Relaxed structures from a DFT study of In on Mo's site at the 1/2⟨111⟩ screw dislocation in Mo (Im-3m)

They can include metastable forms and reference structures, such as a clean host or a free molecule. Learned potentials proposed many of the starting structures, and made any amorphous part.

The defect in the dipole's cell (InMo692), relaxed in PBEsol with the first 510 atoms held:
693
Lattice="26.8772 -24.396 1.3538 26.8772 24.396 -1.3538 0 0 8.1315" pbc="T T T"
Mo 27.551 21.079 -1.038
Mo 14.741 12.197 -0.55
Mo 18.612 9.994 -0.378
Mo 18.611 14.401 -0.379
Mo 18.619 5.584 -0.28
Mo 22.465 7.778 -0.258
Mo 26.304 9.98 -0.275
Mo 22.466 12.197 -0.3
Mo 26.304 14.414 -0.275
Mo 22.464 16.616 -0.258
Mo 30.125 16.645 -0.294
Mo 30.104 3.303 -0.164
Mo 26.291 5.543 -0.197
Mo 26.291 18.851 -0.195
Mo 30.104 21.093 -0.162
Mo 18.591 1.157 -0.052
Mo 9.552 3.385 -0.087
Mo 22.445 3.35 -0.132
Mo 26.25 1.105 -0.048
Mo 26.25 23.29 -0.046
Mo 9.573 7.785 0.066
Mo 33.864 -3.379 0.217
Mo 18.54 -3.298 0.217
Mo 37.721 -1.165 0.218
Mo 14.756 -1.093 0.219
Mo 46.767 -3.369 0.291
Mo 13.46 5.582 0.335
Mo 13.452 9.99 0.295
Mo 42.921 -1.168 0.367
Mo 4.481 -1.073 0.375
Mo 50.574 -1.123 0.409
Mo 46.715 1.072 0.525
Mo 8.275 1.167 0.533
Mo 17.328 7.789 0.514
Mo 17.321 12.197 0.467
Mo 37.745 -9.991 0.606
Mo 37.737 -5.582 0.565
Mo 4.43 3.369 0.609
Mo 21.183 9.991 0.593
Mo 25.027 12.197 0.622
Mo 21.183 14.403 0.593
Mo 28.854 14.42 0.602
Mo 13.476 1.164 0.683
Mo 17.332 3.379 0.684
Mo 28.844 5.531 0.683
Mo 21.181 5.573 0.682
Mo 25.023 7.767 0.661
Mo 25.022 16.627 0.661
Mo 21.18 18.821 0.681
Mo 28.843 18.864 0.685
Mo 41.624 -7.786 0.834
Mo 10.882 -3.336 0.824
Mo 28.804 1.088 0.845
Mo 24.998 3.333 0.777
Mo 8.274 5.585 0.841
Mo 24.997 21.062 0.779
Mo 24.946 -1.106 0.948
Mo 21.143 1.14 0.86
Mo 28.752 -3.35 1.032
Mo 41.644 -3.385 0.987
Mo 32.605 -1.158 0.952
Mo 17.288 -1.068 1.019
Mo 24.905 -18.852 1.096
Mo 45.495 -5.585 1.072
Mo 24.905 -5.544 1.097
Mo 21.092 -3.304 1.065
Mo 12.16 3.405 1.129
Mo 12.16 7.783 1.13
Mo 32.578 -18.811 1.182
Mo 28.732 -16.617 1.158
Mo 24.893 -14.415 1.175
Mo 28.731 -12.198 1.2
Mo 24.893 -9.98 1.175
Mo 21.071 -7.75 1.196
Mo 28.732 -7.779 1.159
Mo 32.578 -5.584 1.18
Mo 49.321 -3.351 1.222
Mo 7.031 -1.067 1.238
Mo 32.585 -14.402 1.279
Mo 32.585 -9.994 1.279
Mo 36.428 -3.385 1.264
Mo 45.468 -1.158 1.301
Mo 16.033 9.992 1.327
Mo 16.033 14.403 1.326
Mo 36.455 -12.198 1.45
Mo 36.449 -7.785 1.418
Mo 13.438 -3.337 1.432
Mo 3.176 1.141 1.397
Mo 49.269 1.088 1.41
Mo 16.046 5.584 1.418
Mo 19.9 7.787 1.502
Mo 23.747 9.985 1.53
Mo 19.897 12.197 1.456
Mo 27.58 12.197 1.513
Mo 23.747 14.409 1.53
Mo 19.899 16.607 1.502
Mo 31.394 18.871 1.538
Mo 40.328 -9.991 1.648
Mo 10.846 1.166 1.581
Mo 6.988 3.379 1.576
Mo 19.891 3.368 1.649
Mo 23.737 5.558 1.61
Mo 27.576 7.757 1.552
Mo 27.576 16.637 1.553
Mo 23.736 18.836 1.611
Mo 40.336 -5.583 1.687
Mo 31.358 1.073 1.729
Mo 16.045 1.166 1.726
Mo 27.551 3.316 1.671
Mo 27.551 21.079 1.672
Mo 27.5 -23.273 1.845
Mo 27.5 -1.123 1.845
Mo 23.697 1.122 1.766
Mo 23.645 -21.079 1.938
Mo 44.204 -7.79 1.866
Mo 23.645 -3.317 1.94
Mo 35.151 -1.167 1.885
Mo 19.838 -1.074 1.882
Mo 10.861 5.582 1.923
Mo 27.46 -18.837 2
Mo 27.46 -5.559 2.001
Mo 31.305 -3.369 1.962
Mo 44.208 -3.379 2.035
Mo 5.78 -3.297 2.04
Mo 40.35 -1.167 2.029
Mo 9.564 -1.092 2.039
Mo 23.621 -16.638 2.058
Mo 31.297 -16.608 2.109
Mo 27.449 -14.409 2.081
Mo 23.616 -12.198 2.098
Mo 27.449 -9.986 2.081
Mo 23.62 -7.758 2.059
Mo 31.297 -7.788 2.109
Mo 19.802 -5.525 2.075
Mo 15.989 -3.308 2.129
Mo 31.3 -12.198 2.155
Mo 35.15 -5.585 2.193
Mo 1.927 -1.089 2.201
Mo 48.02 -1.142 2.214
Mo 14.747 7.785 2.193
Mo 14.741 12.197 2.161
Mo 35.164 -14.403 2.285
Mo 35.163 -9.993 2.284
Mo 51.823 1.105 2.303
Mo 5.729 1.157 2.31
Mo 14.768 3.384 2.347
Mo 18.612 9.994 2.332
Mo 18.611 14.401 2.332
Mo 47.969 3.303 2.419
Mo 18.619 5.584 2.431
Mo 26.304 9.98 2.436
Mo 22.466 12.197 2.411
Mo 26.304 14.414 2.436
Mo 30.125 16.645 2.417
Mo 39.037 -12.198 2.483
Mo 39.036 -7.784 2.481
Mo 39.037 -3.406 2.482
Mo 12.159 -1.109 2.486
Mo 30.104 3.303 2.546
Mo 26.291 5.543 2.514
Mo 22.465 7.778 2.452
Mo 22.464 16.616 2.452
Mo 26.291 18.851 2.515
Mo 30.104 21.093 2.549
Mo 9.552 3.385 2.624
Mo 22.445 3.35 2.579
Mo 26.25 1.105 2.663
Mo 18.591 1.157 2.659
Mo 26.25 23.29 2.665
Mo 26.199 -21.062 2.832
Mo 42.922 -5.586 2.769
Mo 8.331 -3.307 2.838
Mo 26.198 -3.333 2.834
Mo 22.392 -1.089 2.766
Mo 30.053 -1.141 2.751
Mo 9.573 7.785 2.777
Mo 22.353 -18.865 2.926
Mo 30.016 -18.822 2.929
Mo 26.174 -16.628 2.949
Mo 26.174 -7.768 2.95
Mo 30.016 -5.574 2.929
Mo 22.352 -5.531 2.928
Mo 33.864 -3.379 2.928
Mo 18.54 -3.298 2.928
Mo 37.721 -1.165 2.929
Mo 14.756 -1.093 2.93
Mo 30.013 -14.404 3.018
Mo 26.17 -12.198 2.989
Mo 22.342 -9.975 3.01
Mo 30.013 -9.992 3.018
Mo 46.767 -3.369 3.001
Mo 13.46 5.582 3.046
Mo 13.452 9.99 3.005
Mo 33.869 -16.606 3.099
Mo 33.875 -12.198 3.144
Mo 33.869 -7.79 3.097
Mo 42.921 -1.168 3.078
Mo 4.481 -1.073 3.086
Mo 50.574 -1.123 3.12
Mo 46.715 1.072 3.236
Mo 8.275 1.167 3.243
Mo 17.328 7.789 3.224
Mo 17.321 12.197 3.178
Mo 37.745 -14.406 3.317
Mo 37.745 -9.991 3.316
Mo 37.737 -5.582 3.276
Mo 4.43 3.369 3.32
Mo 21.183 9.991 3.303
Mo 25.027 12.197 3.332
Mo 21.183 14.403 3.303
Mo 28.854 14.42 3.313
Mo 13.476 1.164 3.394
Mo 17.332 3.379 3.394
Mo 28.844 5.531 3.393
Mo 21.181 5.573 3.393
Mo 25.023 7.767 3.371
Mo 25.022 16.627 3.372
Mo 21.18 18.821 3.392
Mo 28.844 18.864 3.396
Mo 41.624 -7.786 3.545
Mo 10.882 -3.336 3.535
Mo 24.998 3.333 3.488
Mo 24.997 21.062 3.489
Mo 21.143 1.14 3.571
Mo 28.804 1.088 3.556
Mo 8.274 5.585 3.552
Mo 28.753 -21.045 3.743
Mo 28.752 -3.35 3.743
Mo 41.644 -3.385 3.697
Mo 32.605 -1.158 3.663
Mo 17.288 -1.068 3.73
Mo 24.946 -1.106 3.658
Mo 24.905 -18.852 3.806
Mo 45.495 -5.585 3.782
Mo 24.905 -5.544 3.808
Mo 21.092 -3.304 3.775
Mo 12.16 3.405 3.839
Mo 12.16 7.783 3.84
Mo 32.578 -18.811 3.893
Mo 28.732 -16.617 3.869
Mo 24.893 -14.415 3.885
Mo 28.731 -12.198 3.911
Mo 24.893 -9.98 3.886
Mo 21.071 -7.75 3.906
Mo 28.732 -7.779 3.869
Mo 32.578 -5.584 3.891
Mo 49.321 -3.351 3.932
Mo 7.031 -1.067 3.949
Mo 32.585 -14.402 3.989
Mo 32.585 -9.994 3.989
Mo 36.429 -3.385 3.975
Mo 45.468 -1.158 4.011
Mo 16.033 9.992 4.037
Mo 16.033 14.403 4.036
Mo 36.449 -7.785 4.129
Mo 13.438 -3.337 4.143
Mo 3.176 1.141 4.108
Mo 49.269 1.088 4.12
Mo 16.046 5.584 4.129
Mo 36.455 -12.198 4.161
Mo 19.9 7.787 4.213
Mo 23.747 9.985 4.24
Mo 19.897 12.197 4.166
Mo 27.58 12.197 4.223
Mo 23.747 14.409 4.24
Mo 19.899 16.607 4.212
Mo 31.394 18.871 4.248
Mo 10.846 1.166 4.292
Mo 6.988 3.379 4.286
Mo 23.737 5.558 4.321
Mo 27.576 7.757 4.262
Mo 27.576 16.637 4.264
Mo 23.736 18.836 4.321
Mo 40.328 -9.991 4.359
Mo 40.336 -5.583 4.398
Mo 31.358 1.073 4.439
Mo 16.045 1.166 4.437
Mo 27.551 3.316 4.381
Mo 19.891 3.368 4.359
Mo 27.551 21.079 4.383
Mo 23.697 1.122 4.476
Mo 27.5 -23.273 4.556
Mo 23.645 -21.079 4.649
Mo 44.204 -7.79 4.576
Mo 35.151 -1.167 4.596
Mo 19.838 -1.074 4.593
Mo 27.5 -1.123 4.556
Mo 10.861 5.582 4.634
Mo 27.46 -18.837 4.71
Mo 27.46 -5.559 4.711
Mo 31.305 -3.369 4.673
Mo 44.209 -3.379 4.746
Mo 23.645 -3.317 4.651
Mo 40.351 -1.167 4.739
Mo 9.564 -1.092 4.749
Mo 23.621 -16.638 4.768
Mo 31.297 -16.608 4.82
Mo 27.449 -14.409 4.792
Mo 23.616 -12.198 4.809
Mo 27.449 -9.986 4.792
Mo 23.62 -7.758 4.77
Mo 31.297 -7.788 4.819
Mo 19.802 -5.525 4.785
Mo 5.78 -3.298 4.751
Mo 15.989 -3.308 4.839
Mo 31.3 -12.198 4.865
Mo 35.15 -5.585 4.903
Mo 1.927 -1.089 4.911
Mo 48.02 -1.142 4.924
Mo 14.747 7.785 4.903
Mo 14.741 12.197 4.871
Mo 35.164 -14.403 4.996
Mo 35.163 -9.993 4.995
Mo 51.823 1.105 5.013
Mo 5.729 1.157 5.021
Mo 18.612 9.994 5.043
Mo 18.611 14.401 5.042
Mo 47.969 3.303 5.129
Mo 14.768 3.384 5.058
Mo 18.619 5.584 5.141
Mo 26.304 9.98 5.146
Mo 22.466 12.197 5.121
Mo 26.304 14.414 5.146
Mo 30.125 16.645 5.127
Mo 39.037 -12.198 5.193
Mo 39.036 -7.784 5.192
Mo 39.037 -3.406 5.193
Mo 12.159 -1.109 5.196
Mo 26.291 5.543 5.224
Mo 22.465 7.778 5.163
Mo 22.464 16.616 5.163
Mo 26.291 18.851 5.226
Mo 30.104 3.303 5.257
Mo 9.552 3.385 5.334
Mo 22.445 3.35 5.289
Mo 30.104 21.093 5.259
Mo 26.25 1.105 5.373
Mo 18.591 1.157 5.369
Mo 26.25 23.29 5.375
Mo 26.199 -21.062 5.543
Mo 42.922 -5.586 5.48
Mo 8.331 -3.307 5.549
Mo 26.198 -3.333 5.544
Mo 22.392 -1.089 5.476
Mo 30.053 -1.141 5.462
Mo 9.573 7.785 5.487
Mo 22.353 -18.865 5.636
Mo 30.016 -18.822 5.64
Mo 30.016 -5.574 5.639
Mo 22.352 -5.531 5.639
Mo 33.864 -3.379 5.638
Mo 18.54 -3.298 5.638
Mo 37.721 -1.164 5.639
Mo 14.756 -1.093 5.64
Mo 26.174 -16.628 5.66
Mo 30.013 -14.404 5.729
Mo 26.17 -12.198 5.7
Mo 22.342 -9.975 5.72
Mo 30.013 -9.992 5.729
Mo 26.174 -7.768 5.661
Mo 46.767 -3.369 5.712
Mo 13.452 9.99 5.716
Mo 33.869 -16.606 5.809
Mo 33.869 -7.79 5.808
Mo 42.921 -1.168 5.788
Mo 4.481 -1.073 5.796
Mo 50.574 -1.123 5.83
Mo 13.46 5.582 5.756
Mo 33.875 -12.198 5.854
Mo 46.715 1.072 5.946
Mo 17.328 7.789 5.935
Mo 17.321 12.197 5.888
Mo 37.745 -14.406 6.027
Mo 37.745 -9.991 6.027
Mo 37.737 -5.582 5.986
Mo 8.275 1.167 5.954
Mo 4.43 3.369 6.03
Mo 21.183 9.991 6.014
Mo 25.027 12.197 6.043
Mo 21.183 14.403 6.014
Mo 28.854 14.42 6.024
Mo 13.476 1.164 6.105
Mo 17.332 3.379 6.105
Mo 28.844 5.531 6.104
Mo 21.181 5.573 6.103
Mo 25.023 7.767 6.082
Mo 25.022 16.627 6.083
Mo 21.18 18.821 6.103
Mo 28.844 18.864 6.107
Mo 10.882 -3.336 6.245
Mo 24.998 3.333 6.198
Mo 24.997 21.062 6.2
Mo 41.624 -7.786 6.255
Mo 21.143 1.14 6.281
Mo 28.804 1.088 6.266
Mo 8.274 5.585 6.262
Mo 41.644 -3.385 6.408
Mo 32.605 -1.158 6.374
Mo 17.288 -1.068 6.44
Mo 24.946 -1.106 6.369
Mo 28.753 -21.045 6.454
Mo 24.905 -18.852 6.517
Mo 45.495 -5.585 6.493
Mo 24.905 -5.544 6.518
Mo 28.752 -3.35 6.453
Mo 21.092 -3.304 6.486
Mo 32.578 -18.811 6.603
Mo 28.732 -16.617 6.579
Mo 24.893 -14.415 6.596
Mo 28.731 -12.198 6.621
Mo 24.893 -9.98 6.596
Mo 21.071 -7.75 6.617
Mo 28.732 -7.779 6.58
Mo 32.578 -5.584 6.601
Mo 49.321 -3.351 6.643
Mo 12.16 3.405 6.55
Mo 12.16 7.783 6.551
Mo 32.585 -14.402 6.7
Mo 32.585 -9.994 6.7
Mo 36.428 -3.385 6.685
Mo 45.468 -1.158 6.722
Mo 7.031 -1.067 6.659
Mo 16.033 9.992 6.748
Mo 16.033 14.403 6.747
Mo 36.449 -7.785 6.839
Mo 3.176 1.141 6.819
Mo 49.269 1.088 6.83
Mo 16.046 5.584 6.839
Mo 36.455 -12.198 6.871
Mo 13.438 -3.337 6.854
Mo 19.9 7.787 6.924
Mo 19.897 12.197 6.877
Mo 27.58 12.197 6.934
Mo 19.899 16.607 6.923
Mo 10.846 1.166 7.003
Mo 6.988 3.379 6.997
Mo 23.737 5.558 7.032
Mo 27.576 7.757 6.973
Mo 23.747 9.985 6.951
Mo 23.747 14.409 6.951
Mo 27.576 16.637 6.974
Mo 23.736 18.836 7.032
Mo 31.394 18.871 6.959
Mo 40.328 -9.991 7.069
Mo 40.336 -5.583 7.108
Mo 31.358 1.073 7.149
Mo 16.045 1.166 7.148
Mo 27.551 3.316 7.092
Mo 19.891 3.368 7.07
Mo 23.697 1.122 7.187
Mo 27.5 -23.273 7.266
Mo 44.204 -7.79 7.287
Mo 35.152 -1.167 7.306
Mo 19.838 -1.074 7.304
Mo 27.5 -1.123 7.266
Mo 10.861 5.582 7.345
Mo 23.645 -21.079 7.359
Mo 27.46 -18.837 7.421
Mo 27.46 -5.559 7.421
Mo 31.305 -3.369 7.383
Mo 23.645 -3.317 7.361
Mo 40.351 -1.167 7.449
Mo 23.621 -16.638 7.479
Mo 31.297 -16.608 7.53
Mo 27.449 -14.409 7.502
Mo 23.616 -12.198 7.519
Mo 27.449 -9.986 7.502
Mo 23.62 -7.758 7.48
Mo 31.297 -7.788 7.529
Mo 19.802 -5.525 7.496
Mo 44.209 -3.379 7.457
Mo 5.78 -3.297 7.462
Mo 15.989 -3.308 7.55
Mo 9.564 -1.092 7.46
Mo 31.3 -12.198 7.575
Mo 35.15 -5.585 7.614
Mo 1.927 -1.089 7.622
Mo 48.02 -1.142 7.634
Mo 14.747 7.785 7.614
Mo 35.164 -14.403 7.705
Mo 35.163 -9.993 7.705
Mo 51.823 1.105 7.724
Mo 5.729 1.157 7.732
Mo 47.969 3.303 7.84
Mo 14.768 3.384 7.769
Mo 39.037 -12.198 7.903
Mo 39.036 -7.784 7.902
Mo 39.037 -3.406 7.904
Mo 12.159 -1.109 7.907
Mo 42.922 -5.586 8.191
Mo 22.392 -1.089 8.187
Mo 30.053 -1.141 8.172
Mo 26.199 -21.062 8.253
Mo 22.353 -18.865 8.346
Mo 30.016 -5.574 8.349
Mo 22.352 -5.531 8.349
Mo 8.33 -3.307 8.26
Mo 26.198 -3.333 8.254
Mo 30.016 -18.822 8.35
Mo 26.174 -16.628 8.37
Mo 30.013 -14.404 8.439
Mo 26.17 -12.198 8.41
Mo 22.342 -9.975 8.43
Mo 30.013 -9.992 8.439
Mo 26.174 -7.768 8.371
Mo 33.869 -16.606 8.519
Mo 33.869 -7.79 8.518
Mo 33.875 -12.198 8.564
Mo 37.745 -14.406 8.737
Mo 28.753 -21.045 9.164
Mo 37.716 12.245 -0.58
Mo 33.925 9.976 -0.43
Mo 33.941 14.421 -0.44
Mo 30.123 7.749 -0.293
Mo 30.125 12.198 -0.334
Mo 44.132 5.524 -0.098
Mo 40.315 3.334 0.076
Mo 40.297 7.792 0.131
Mo 40.298 12.175 0.147
Mo 36.483 5.536 0.415
Mo 36.479 9.981 0.362
Mo 36.483 14.422 0.355
Mo 14.707 -5.544 0.491
Mo 32.665 7.749 0.544
Mo 32.666 12.199 0.501
Mo 32.671 16.648 0.54
Mo 14.711 -9.977 0.553
Mo 28.852 9.975 0.604
Mo 10.886 -7.771 0.75
Mo 36.44 1.088 0.685
Mo 32.656 3.295 0.685
Mo 46.681 5.524 0.717
Mo 42.867 3.304 0.771
Mo 42.862 7.749 0.916
Mo 7.065 -5.525 0.997
Mo 39.036 1.108 1.126
Mo 39.037 5.548 1.132
Mo 21.076 -16.647 1.191
Mo 21.073 -12.196 1.235
Mo 39.019 9.986 1.194
Mo 17.274 -14.42 1.338
Mo 17.254 -9.975 1.343
Mo 17.253 -5.528 1.258
Mo 35.2 12.201 1.318
Mo 35.215 16.643 1.341
Mo 35.201 7.753 1.352
Mo 13.433 -7.771 1.506
Mo 35.206 3.302 1.488
Mo 31.394 5.522 1.539
Mo 31.393 9.973 1.452
Mo 31.399 14.423 1.452
Mo 41.633 1.087 1.567
Mo 45.419 3.294 1.567
Mo 9.612 -5.542 1.764
Mo 41.579 5.55 1.838
Mo 41.601 9.98 1.898
Mo 37.751 7.758 2.123
Mo 37.751 12.21 2.108
Mo 19.809 -14.423 2.161
Mo 19.797 -9.973 2.161
Mo 37.757 3.335 2.178
Mo 15.986 -12.191 2.304
Mo 15.98 -7.757 2.275
Mo 33.944 9.976 2.273
Mo 33.944 14.423 2.268
Mo 44.165 1.066 2.372
Mo 33.944 5.523 2.353
Mo 30.121 7.747 2.416
Mo 30.123 12.2 2.374
Mo 12.161 -9.98 2.486
Mo 12.159 -5.556 2.484
Mo 33.908 1.066 2.593
Mo 44.13 5.524 2.613
Mo 40.317 3.334 2.787
Mo 40.323 7.757 2.844
Mo 22.344 -14.42 3.006
Mo 18.531 -16.647 3.065
Mo 18.53 -12.198 3.109
Mo 18.527 -7.748 3.071
Mo 36.495 5.55 3.129
Mo 36.472 9.982 3.07
Mo 36.493 14.407 3.069
Mo 14.706 -5.541 3.2
Mo 32.667 12.197 3.213
Mo 14.703 -9.99 3.254
Mo 32.666 7.749 3.255
Mo 28.853 9.975 3.315
Mo 32.669 16.648 3.252
Mo 36.441 1.088 3.398
Mo 32.654 3.295 3.397
Mo 46.681 5.523 3.426
Mo 10.885 -7.77 3.458
Mo 42.868 3.302 3.477
Mo 42.872 7.753 3.616
Mo 7.067 -5.528 3.707
Mo 39.039 1.108 3.833
Mo 39.035 5.548 3.836
Mo 39.055 9.985 3.775
Mo 21.076 -16.649 3.904
Mo 21.074 -12.195 3.947
Mo 17.253 -14.42 4.048
Mo 17.253 -5.528 3.97
Mo 35.21 12.205 4.018
Mo 35.216 16.64 4.048
Mo 17.252 -9.974 4.054
Mo 35.212 7.75 4.052
Mo 13.445 -12.186 4.215
Mo 13.435 -7.77 4.218
Mo 35.207 3.305 4.194
Mo 31.393 5.523 4.248
Mo 31.388 9.973 4.16
Mo 31.399 14.423 4.161
Mo 41.634 1.087 4.279
Mo 45.418 3.295 4.279
Mo 9.614 -5.54 4.476
Mo 41.59 5.536 4.552
Mo 41.595 9.981 4.606
Mo 37.778 7.793 4.836
Mo 37.775 12.175 4.822
Mo 19.804 -14.423 4.868
Mo 19.797 -9.972 4.87
Mo 37.759 3.335 4.889
Mo 15.996 -12.195 5.004
Mo 15.982 -7.753 4.982
Mo 33.923 9.976 4.983
Mo 33.942 14.422 4.98
Mo 44.167 1.064 5.081
Mo 33.942 5.524 5.064
Mo 30.121 7.748 5.128
Mo 30.123 12.199 5.087
Mo 12.158 -9.98 5.189
Mo 12.161 -5.556 5.193
Mo 33.908 1.066 5.305
Mo 44.133 5.525 5.321
Mo 40.316 3.336 5.495
Mo 40.359 7.722 5.53
Mo 22.345 -14.42 5.716
Mo 18.532 -16.648 5.776
Mo 18.531 -12.197 5.82
Mo 18.525 -7.748 5.783
Mo 36.486 5.537 5.83
Mo 36.403 9.981 5.767
Mo 36.486 14.419 5.769
Mo 14.708 -5.543 5.913
Mo 32.667 12.198 5.92
Mo 14.713 -9.975 5.967
Mo 32.666 7.749 5.962
Mo 28.849 9.975 6.025
Mo 32.671 16.647 5.962
Mo 36.44 1.09 6.107
Mo 32.656 3.295 6.107
Mo 46.682 5.523 6.138
Mo 10.886 -7.77 6.17
Mo 42.866 3.306 6.191
Mo 42.877 7.75 6.332
Mo 7.067 -5.528 6.418
Mo 39.038 1.108 6.545
Mo 39.037 5.546 6.549
Mo 21.074 -16.646 6.613
In 39.037 9.98 6.55
Mo 21.072 -12.197 6.656
Mo 17.255 -5.525 6.679
Mo 35.196 12.205 6.734
Mo 17.272 -14.42 6.751
Mo 17.255 -9.975 6.763
Mo 35.197 7.75 6.767
Mo 35.218 16.638 6.759
Mo 13.48 -12.151 6.902
Mo 13.433 -7.772 6.927
Mo 35.208 3.307 6.906
Mo 31.394 9.973 6.872
Mo 31.398 14.424 6.872
Mo 41.634 1.089 6.988
Mo 45.418 3.295 6.989
Mo 31.392 5.523 6.96
Mo 9.613 -5.543 7.186
Mo 41.587 5.537 7.268
Mo 41.672 9.981 7.332
Mo 19.802 -14.423 7.58
Mo 19.799 -9.972 7.582
Mo 37.758 3.336 7.601
Mo 37.715 7.722 7.569
Mo 16 -12.191 7.72
Mo 15.979 -7.759 7.695
Mo 44.165 1.066 7.792
Mo 33.94 5.524 7.776
Mo 12.159 -9.979 7.904
Mo 12.16 -5.555 7.904
Mo 33.907 1.063 8.015
Mo 22.348 -14.42 8.427
Mo 18.53 -16.647 8.489
Mo 18.53 -12.198 8.533
Mo 18.525 -7.749 8.493
